Relaxed surfaces of WTi7Co16Si8 (Fm-3m)

Miller indices refer to the conventional cell with roughly a = 11.4 Å. A slab's termination, or an adsorbate's site, needn't be the most stable one. Unless it was free, the lattice is the bulk crystal's, which may come from another functional.

A (110) slab (48 Co, 24 Si, 21 Ti and 3 W atoms, net moment 40.4 μB), relaxed in r2SCAN with the first 32 atoms held:
96
Lattice="8.0997 0 0 0 11.4547 0 0 0 24.878" pbc="T T F"
Ti 0 0 11.42
Ti 4.05 0 11.42
Co 2.027 1.431 11.42
Co 6.073 1.431 11.42
Si 4.05 2.845 11.42
Si 0 2.864 11.42
Co 2.025 4.296 11.42
Co 6.075 4.296 11.42
Ti 0 5.727 11.42
W 4.05 5.727 11.42
Co 2.025 7.159 11.42
Co 6.075 7.159 11.42
Si 0 8.591 11.42
Si 4.05 8.61 11.42
Co 2.027 10.024 11.42
Co 6.073 10.024 11.42
Si 2.038 0 13.431
Si 6.061 0 13.431
Co 0 1.432 13.445
Co 4.05 1.431 13.443
Ti 2.025 2.864 13.445
Ti 6.075 2.864 13.445
Co 0 4.297 13.447
Co 4.05 4.296 13.445
Co 0 7.158 13.447
Co 4.05 7.159 13.445
Ti 2.025 8.591 13.445
Ti 6.075 8.591 13.445
Co 0 10.023 13.445
Co 4.05 10.024 13.443
Si 2.011 5.727 13.458
Si 6.088 5.727 13.458
Ti 4.05 0 7.283
Ti 0 5.727 7.285
Ti 4.05 5.727 7.276
W 0 0 7.369
Si 0 2.836 7.378
Si 4.05 2.856 7.406
Si 0 8.618 7.378
Si 4.05 8.598 7.406
Co 2.009 1.459 7.491
Co 6.091 1.459 7.491
Co 2.025 4.213 7.505
Co 6.075 4.213 7.505
Co 2.025 7.241 7.505
Co 6.075 7.241 7.505
Co 2.009 9.995 7.491
Co 6.091 9.995 7.491
Si 2.011 5.727 9.33
Si 6.089 5.727 9.33
Si 2.054 0 9.375
Si 6.046 0 9.375
Co 0 1.379 9.388
Co 4.05 1.402 9.386
Ti 2.021 2.861 9.405
Ti 6.078 2.861 9.405
Co 0 4.329 9.379
Co 4.05 4.334 9.39
Co 0 7.125 9.379
Co 4.05 7.121 9.39
Ti 2.021 8.594 9.405
Ti 6.078 8.594 9.405
Co 0 10.075 9.388
Co 4.05 10.053 9.386
W 0 0 15.453
Ti 4.05 0 15.46
Co 2.021 1.465 15.474
Co 6.079 1.465 15.474
Si 0 2.884 15.512
Si 4.05 2.863 15.517
Co 2.026 4.257 15.472
Co 6.074 4.257 15.472
Ti 0 5.727 15.454
Ti 4.05 5.727 15.459
Co 2.026 7.198 15.472
Co 6.074 7.198 15.472
Si 0 8.571 15.512
Si 4.05 8.591 15.517
Co 2.021 9.989 15.474
Co 6.079 9.989 15.474
Co 0 1.398 17.359
Co 4.05 1.358 17.366
Co 0 4.369 17.36
Co 4.05 4.373 17.354
Co 0 7.086 17.36
Co 4.05 7.082 17.354
Co 0 10.056 17.359
Co 4.05 10.097 17.366
Si 2.025 0 17.478
Si 6.074 0 17.478
Si 2.022 5.727 17.457
Si 6.077 5.727 17.457
Ti 2.035 2.88 17.58
Ti 6.065 2.88 17.58
Ti 2.035 8.575 17.58
Ti 6.065 8.575 17.58

A (111) slab (32 Co, 16 Si, 14 Ti and 2 W atoms, net moment 30.6 μB), relaxed in r2SCAN with the first 24 atoms held:
64
Lattice="8.0997 0 0 -4.0498 7.0145 0 0 0 27.1408" pbc="T T F"
Co 0 2.338 11.503
Co 4.05 2.338 11.506
Co -2.025 5.845 11.503
Co 2.025 5.845 11.503
Si 2.038 1.177 12.341
Si 6.061 1.177 12.341
Si 0 4.676 12.33
Si 4.05 4.661 12.341
Co 0 0 13.157
Co 4.05 0.002 13.157
Co 2.027 3.506 13.157
Co 6.073 3.506 13.157
Ti 0 2.338 13.983
Ti 4.05 2.338 13.983
Ti -2.025 5.845 13.983
Ti 2.025 5.845 13.983
Co 2.027 1.17 14.809
Co 6.073 1.17 14.809
Co 0 4.676 14.81
Co 4.05 4.674 14.809
Si 0 0 15.637
Si 4.05 0.016 15.626
Si 2.038 3.5 15.626
Si 6.061 3.5 15.626
Ti 0 4.676 7.448
Ti 2.042 1.179 7.451
Ti 6.057 1.179 7.451
Ti 4.05 4.656 7.451
Co 0 0 8.337
Co -2.022 3.509 8.301
Co 2.022 3.509 8.301
Co 0 7.011 8.301
Si 0 2.347 8.923
Si -2.017 5.841 8.923
Si 2.017 5.841 8.923
Si 4.05 2.338 8.953
Co 2.026 1.17 9.837
Co 6.074 1.17 9.837
Co 0 4.676 9.824
Co 4.05 4.675 9.837
W 0 0 10.703
Ti -2.023 3.509 10.688
Ti 2.023 3.509 10.688
Ti 0 7.012 10.688
Co 0 2.346 16.421
Co 4.05 2.338 16.418
Co -2.018 5.841 16.421
Co 2.018 5.841 16.421
Ti 2.024 1.168 17.308
Ti 6.076 1.168 17.308
W 0 4.676 17.315
Ti 4.05 4.678 17.308
Co 0 0 18.147
Co -2.023 3.508 18.147
Co 2.023 3.508 18.147
Co 0 7.013 18.147
Si 4.05 2.338 18.844
Si 0 2.327 18.863
Si -2.035 5.851 18.863
Si 2.035 5.851 18.863
Co 2.033 1.174 19.551
Co 6.067 1.174 19.551
Co 0 4.676 19.607
Co 4.05 4.667 19.551

A (311) slab (48 Co, 24 Si, 21 Ti and 3 W atoms, net moment 44.3 μB), relaxed in r2SCAN with the first 36 atoms held:
96
Lattice="8.0997 0 0 -4.0498 13.4318 0 0 0 25.1011" pbc="T T F"
Ti 2.025 4.274 10.824
Ti 6.075 4.274 10.824
Ti 0 10.99 10.824
Ti 4.05 10.99 10.824
Co 2.025 1.832 11.255
Co 6.075 1.832 11.255
Co 0 8.547 11.255
Co 4.05 8.55 11.255
Si 0 6.097 11.704
Si 4.05 6.105 11.687
Si -2.038 12.809 11.681
Si 2.038 12.809 11.681
Co 0 3.664 12.121
Co 4.05 3.663 12.119
Co -2.027 10.38 12.118
Co 2.027 10.38 12.118
Ti 0 1.221 12.551
W 4.05 1.221 12.551
Ti -2.025 7.937 12.551
Ti 2.025 7.937 12.551
Co 2.023 5.494 12.983
Co 6.077 5.494 12.983
Co 0 12.211 12.982
Co 4.05 12.21 12.98
Si 2.011 3.065 13.42
Si 6.088 3.065 13.42
Si 0 9.769 13.414
Si 4.05 9.777 13.397
Co 2.025 0.611 13.846
Co 6.075 0.611 13.846
Co 0 7.324 13.846
Co 4.05 7.326 13.846
Ti 0 4.884 14.277
Ti 4.05 4.884 14.277
Ti -2.025 11.6 14.277
Ti 2.025 11.6 14.277
Ti 0.005 3.833 7.498
Ti -2.037 10.607 7.493
Co 2.011 7.939 7.936
Co 4.049 1.155 7.959
Co -0.008 1.261 7.99
Co -1.988 8.012 7.987
Si 2.017 5.556 8.331
Si 6.083 5.58 8.335
Si 0.027 12.231 8.332
Si 4.013 12.273 8.333
Co 1.962 3.153 8.721
Co 6.129 3.159 8.722
Co -0.079 9.82 8.717
Co 4.106 9.853 8.718
Ti 2.034 0.586 8.975
Ti 6.065 0.601 8.984
W 0.021 7.307 9.026
Ti 4.048 7.34 9.015
Co 4.045 4.867 9.518
Co -0.002 4.88 9.585
Co -2.024 11.585 9.584
Co 2.02 11.596 9.565
Si 4.046 2.455 9.899
Si 2.029 9.179 9.921
Si 0.002 2.44 9.963
Si -2.035 9.168 9.976
Co 0.006 0.032 10.438
Co 4.041 0.004 10.45
Co -2.018 6.745 10.45
Co 2.029 6.725 10.457
Co -2.008 9.15 14.646
Co 0.006 2.431 14.667
Co 4.042 2.413 14.673
Co 2.017 9.13 14.654
Si 2.009 6.711 15.133
Si 6.074 6.695 15.173
Si -0.003 13.426 15.161
Si 4.054 13.405 15.172
Co 2.021 4.284 15.516
Co 6.078 4.263 15.548
Co -0.001 11.004 15.519
Co 4.05 10.975 15.515
Ti 2.013 1.846 16.101
Ti 6.087 1.817 16.059
Ti 0.003 8.569 16.092
W 4.07 8.579 16.085
Co 0.03 6.062 16.398
Co 3.964 6.054 16.384
Co -1.964 12.784 16.377
Co 1.963 12.767 16.38
Si -0.015 3.616 16.764
Si 4.076 3.619 16.769
Si -2.092 10.329 16.798
Si 2.094 10.312 16.786
Co 2.078 7.853 17.132
Co -0.011 1.127 17.208
Co 4.052 1.149 17.194
Co -2.035 7.914 17.153
Ti 2.032 5.246 17.616
Ti 0.002 11.927 17.598

A (100) slab (32 Co, 16 Si, 14 Ti and 2 W atoms, net moment 30.7 μB), relaxed in r2SCAN with the first 32 atoms held:
64
Lattice="8.0997 0 0 0 8.0997 0 0 0 24.7818" pbc="T T F"
W 0 0 10.253
Ti 4.05 0 10.253
Si 2.038 2.038 10.253
Si 6.061 2.038 10.253
Ti 0 4.05 10.253
Ti 4.05 4.05 10.253
Si 2.038 6.061 10.253
Si 6.061 6.061 10.253
Co 2.025 0 11.684
Co 6.075 0 11.684
Co 0 2.025 11.684
Co 4.05 2.027 11.683
Co 2.027 4.05 11.683
Co 6.073 4.05 11.683
Co 0 6.075 11.684
Co 4.05 6.073 11.683
Si 0 0 13.135
Si 4.05 0 13.116
Ti 2.025 2.025 13.116
Ti 6.075 2.025 13.116
Si 0 4.05 13.116
Si 4.05 4.05 13.097
Ti 2.025 6.075 13.116
Ti 6.075 6.075 13.116
Co 2.023 0 14.549
Co 6.077 0 14.549
Co 0 2.023 14.549
Co 4.05 2.025 14.548
Co 2.025 4.05 14.548
Co 6.075 4.05 14.548
Co 0 6.077 14.549
Co 4.05 6.075 14.548
Ti 2.035 2.035 7.313
Ti 6.065 2.035 7.313
Ti 2.035 6.065 7.313
Ti 6.065 6.065 7.313
Si 0 0 7.441
Si 4.05 0 7.44
Si 0 4.05 7.44
Si 4.05 4.05 7.446
Co 2.027 0 8.795
Co 6.073 0 8.795
Co 0 2.027 8.795
Co 4.05 2.025 8.794
Co 2.025 4.05 8.794
Co 6.075 4.05 8.794
Co 0 6.073 8.795
Co 4.05 6.075 8.794
Ti 0 0 16.046
Ti 4.05 0 16.02
Ti 0 4.05 16.02
W 4.05 4.05 16.028
Si 2.009 2.009 16.055
Si 6.091 2.009 16.055
Si 2.009 6.091 16.055
Si 6.091 6.091 16.055
Co 2.04 0 17.291
Co 6.06 0 17.291
Co 0 2.04 17.291
Co 4.05 2.029 17.281
Co 2.029 4.05 17.281
Co 6.071 4.05 17.281
Co 0 6.06 17.291
Co 4.05 6.071 17.281
